Relaxed structures: R-3 NiTiO3(10-11) on R-3c Al2O3(01-12)

1 cell of NiTiO3(10-11) on 2 of Al2O3(01-12), with [1-210] along [01-1-1]; the film is strained by +1.9% and −0.6% in the plane and −0.2% along its normal. The learned potential PET-MAD placed the film on the substrate, for up to three pairs of terminations. DFT then relaxed up to 6 Å on each side of the interface, with the rest of the substrate held and the rest of the film rigid, and the same atoms of each slab alone.

The interface (40 Al, 20 Ni, 120 O and 20 Ti atoms), relaxed in r2SCAN+rVV10:
200
Lattice="0 5.1145 0 -9.4981 0 0 0 0 51.2" pbc="T T F"
O -6.357 1.017 6.764
O -1.608 1.017 6.764
O -5.515 3.575 6.766
O -0.766 3.575 6.766
Al -4.884 0.123 7.173
Al -0.135 0.123 7.173
Al -6.988 2.68 7.173
Al -2.239 2.68 7.173
O -8.568 1.597 7.679
O -3.819 1.597 7.679
O -8.053 4.154 7.679
O -3.304 4.154 7.679
Al -7.141 0.474 8.454
Al -2.392 0.474 8.454
Al -9.48 3.032 8.455
Al -4.731 3.032 8.455
O -6.388 2.291 8.903
O -1.639 2.291 8.903
O -5.484 4.849 8.904
O -0.735 4.849 8.904
O -7.86 0.562 10.18
O -3.111 0.562 10.18
O -8.762 3.118 10.181
O -4.013 3.118 10.181
Al -7.122 2.348 10.566
Al -2.373 2.348 10.566
Al -4.75 4.905 10.567
Al -0.001 4.905 10.567
O -5.669 1.233 11.274
O -0.92 1.233 11.274
O -6.203 3.791 11.274
O -1.454 3.791 11.274
Al -7.124 0.119 11.982
Al -2.375 0.119 11.982
Al -4.749 2.676 11.982
Al 0 2.676 11.982
O -7.851 1.909 12.337
O -3.102 1.909 12.337
O -8.771 4.466 12.337
O -4.022 4.466 12.337
O -6.396 0.206 13.683
O -1.647 0.206 13.683
O -5.476 2.763 13.683
O -0.727 2.763 13.683
Al -7.124 1.996 14.038
Al -2.375 1.996 14.038
Al -4.749 4.553 14.038
Al 0 4.553 14.038
O -8.578 0.881 14.746
O -3.829 0.881 14.746
O -8.044 3.438 14.746
O -3.295 3.438 14.746
Al -4.749 2.323 15.454
Al 0 2.323 15.454
Al -7.124 4.881 15.454
Al -2.375 4.881 15.454
O -6.396 1.556 15.809
O -1.647 1.556 15.809
O -5.476 4.114 15.809
O -0.727 4.114 15.809
O -8.771 2.411 17.154
O -4.022 2.411 17.154
O -7.851 4.968 17.154
O -3.102 4.968 17.154
Al -7.124 1.643 17.51
Al -2.375 1.643 17.51
Al -4.749 4.201 17.51
Al 0 4.201 17.51
O -5.669 0.525 18.196
O -0.919 0.53 18.224
O -6.199 3.081 18.208
O -1.456 3.092 18.227
Al -4.736 1.956 18.915
Al -0.009 1.981 18.939
Al -7.127 4.515 18.895
Al -2.358 4.543 18.965
O -7.868 1.189 19.281
O -3.089 1.201 19.318
O -8.767 3.764 19.308
O -4.006 3.758 19.309
O -5.502 1.978 20.564
O -0.693 2.062 20.639
O -6.359 4.612 20.564
O -1.632 4.627 20.685
Al -7.158 1.266 20.953
Al -0.03 3.808 21.049
Al -4.663 3.868 21.027
Al -2.313 1.318 21.053
O -8.032 2.707 21.703
O -8.521 0.119 21.814
O -3.799 0.207 21.797
O -3.286 2.733 21.762
Al -6.986 4.111 22.201
Al -4.836 1.654 22.261
Al -9.424 1.65 22.575
O -5.511 3.278 22.627
Al -2.315 4.283 22.572
O -6.268 0.661 22.832
O -1.601 0.899 22.808
O -0.767 3.321 22.885
O -8.343 1.737 24.112
O -3.039 4.044 24.222
Ni -2.094 2.226 24.395
Ni -7.083 0.306 24.615
O -5.556 3.576 25.247
O -0.879 1.034 25.343
Ti -4.117 4.819 25.469
O -3.534 1.529 25.625
Ti -8.982 2.492 25.642
O -8.223 4.25 25.775
O -5.934 0.776 26.13
O -1.112 3.35 26.254
Ti -5.161 2.424 26.567
Ti -0.413 5.049 26.648
O -3.713 3.971 27.018
O -8.482 1.48 27.071
Ni -2.453 2.423 27.481
Ni -7.192 4.994 27.496
O -1.6 0.635 27.922
O -6.321 3.174 27.874
O -4.183 1.685 28.315
O -8.915 4.276 28.379
Ni -8.036 2.459 28.773
Ni -3.303 4.992 28.75
O -6.731 0.885 29.211
O -2 3.434 29.211
Ti -5.361 2.444 29.566
Ti -0.623 5.008 29.596
O -9.439 1.573 29.964
O -4.689 4.13 29.964
O -2.326 0.773 30.385
O -7.075 3.331 30.385
Ti -1.653 2.452 30.77
Ti -6.402 5.009 30.77
O -5.051 1.43 31.142
O -0.302 3.987 31.142
Ni -8.419 2.494 31.632
Ni -3.67 5.051 31.632
O -7.617 0.631 31.985
O -2.868 3.188 31.985
O -0.708 1.717 32.498
O -5.457 4.274 32.498
Ni -4.655 2.411 32.851
Ni -9.404 4.968 32.851
O -3.274 0.919 33.343
O -8.023 3.476 33.343
Ti -1.922 2.453 33.713
Ti -6.671 5.01 33.713
O -6 1.573 34.098
O -1.25 4.13 34.098
O -8.385 0.773 34.519
O -3.636 3.331 34.519
Ti -7.712 2.452 34.905
Ti -2.963 5.009 34.905
O -1.612 1.43 35.276
O -6.361 3.987 35.276
Ni -4.98 2.494 35.767
Ni -0.231 5.051 35.767
O -4.178 0.631 36.12
O -8.927 3.188 36.12
O -6.767 1.717 36.633
O -2.018 4.274 36.633
Ni -1.216 2.411 36.985
Ni -5.965 4.968 36.985
O -9.333 0.919 37.477
O -4.584 3.476 37.477
Ti -7.981 2.453 37.847
Ti -3.232 5.01 37.847
O -2.561 1.573 38.233
O -7.31 4.13 38.233
O -4.946 0.773 38.654
O -0.197 3.331 38.654
Ti -4.273 2.452 39.039
Ti -9.022 5.009 39.039
O -7.646 1.444 39.379
O -2.897 4.002 39.379
Ni -1.528 2.443 39.9
Ni -6.277 5 39.9
O -0.689 0.618 40.283
O -5.438 3.175 40.283
O -3.309 1.745 40.773
O -8.058 4.302 40.773
Ni -7.256 2.46 41.081
Ni -2.507 5.017 41.081
O -5.918 0.933 41.606
O -1.168 3.49 41.606
Ti -4.481 2.418 42.075
Ti -9.229 4.975 42.075
O -8.536 1.529 42.468
O -3.788 4.087 42.467
O -1.402 0.729 42.852
O -6.152 3.286 42.852
Ti -0.855 2.54 43.127
Ti -5.605 5.097 43.127
O -4.122 1.254 43.483
O -8.871 3.811 43.484
Ni -7.45 2.349 43.904
Ni -2.701 4.907 43.903
O -6.62 0.641 44.383
O -1.869 3.199 44.384

The strained slab of R-3 NiTiO3(10-11) alone (20 Ni, 60 O and 20 Ti atoms), relaxed in r2SCAN+rVV10:
100
Lattice="0 5.1145 0 -9.4981 0 0 0 0 33.6" pbc="T T F"
O -7.669 1.604 6.811
O -2.92 4.161 6.811
Ni -2.088 2.538 7.291
Ni -6.837 5.095 7.291
O -0.728 1.065 7.652
O -5.477 3.623 7.652
Ti -8.732 2.308 8.001
Ti -3.983 4.865 8.001
O -3.442 1.585 8.259
O -8.191 4.143 8.259
O -5.81 0.761 8.746
O -1.061 3.319 8.746
Ti -5.125 2.459 9.058
Ti -0.376 5.016 9.058
O -8.438 1.386 9.556
O -3.689 3.943 9.556
Ni -2.416 2.411 10.027
Ni -7.165 4.968 10.027
O -1.55 0.6 10.35
O -6.299 3.157 10.35
O -4.152 1.675 10.84
O -8.901 4.232 10.84
Ni -8.02 2.425 11.245
Ni -3.27 4.982 11.245
O -6.709 0.868 11.714
O -1.96 3.425 11.714
Ti -5.333 2.417 12.069
Ti -0.584 4.974 12.069
O -9.401 1.546 12.455
O -4.652 4.103 12.455
O -2.288 0.746 12.876
O -7.037 3.304 12.876
Ti -1.615 2.425 13.261
Ti -6.364 4.982 13.261
O -5.013 1.403 13.633
O -0.264 3.96 13.633
Ni -8.381 2.467 14.123
Ni -3.632 5.024 14.123
O -7.579 0.604 14.476
O -2.83 3.161 14.476
O -0.669 1.69 14.99
O -5.418 4.247 14.99
Ni -4.617 2.384 15.342
Ni -9.366 4.941 15.342
O -3.236 0.892 15.834
O -7.985 3.449 15.834
Ti -1.884 2.426 16.204
Ti -6.633 4.983 16.204
O -5.962 1.546 16.59
O -1.212 4.103 16.59
O -8.347 0.746 17.011
O -3.598 3.304 17.011
Ti -7.674 2.425 17.396
Ti -2.925 4.982 17.396
O -1.574 1.403 17.767
O -6.323 3.96 17.767
Ni -4.942 2.467 18.258
Ni -0.193 5.024 18.258
O -4.14 0.604 18.611
O -8.889 3.161 18.611
O -6.729 1.69 19.124
O -1.98 4.247 19.124
Ni -1.178 2.384 19.477
Ni -5.927 4.941 19.477
O -9.295 0.892 19.968
O -4.546 3.449 19.968
Ti -7.943 2.426 20.339
Ti -3.194 4.983 20.339
O -2.523 1.546 20.724
O -7.272 4.103 20.724
O -4.908 0.746 21.145
O -0.159 3.304 21.145
Ti -4.235 2.425 21.531
Ti -8.984 4.982 21.531
O -7.608 1.417 21.87
O -2.859 3.974 21.87
Ni -1.49 2.416 22.392
Ni -6.239 4.973 22.392
O -0.651 0.591 22.774
O -5.4 3.148 22.774
O -3.271 1.718 23.265
O -8.02 4.275 23.265
Ni -7.218 2.433 23.572
Ni -2.469 4.99 23.573
O -5.88 0.906 24.097
O -1.13 3.463 24.097
Ti -4.442 2.391 24.567
Ti -9.191 4.948 24.567
O -8.498 1.502 24.96
O -3.75 4.06 24.959
O -1.364 0.702 25.343
O -6.114 3.259 25.343
Ti -0.817 2.513 25.618
Ti -5.567 5.07 25.618
O -4.084 1.226 25.975
O -8.833 3.784 25.975
Ni -7.412 2.322 26.395
Ni -2.663 4.88 26.395
O -6.582 0.614 26.874
O -1.831 3.172 26.875
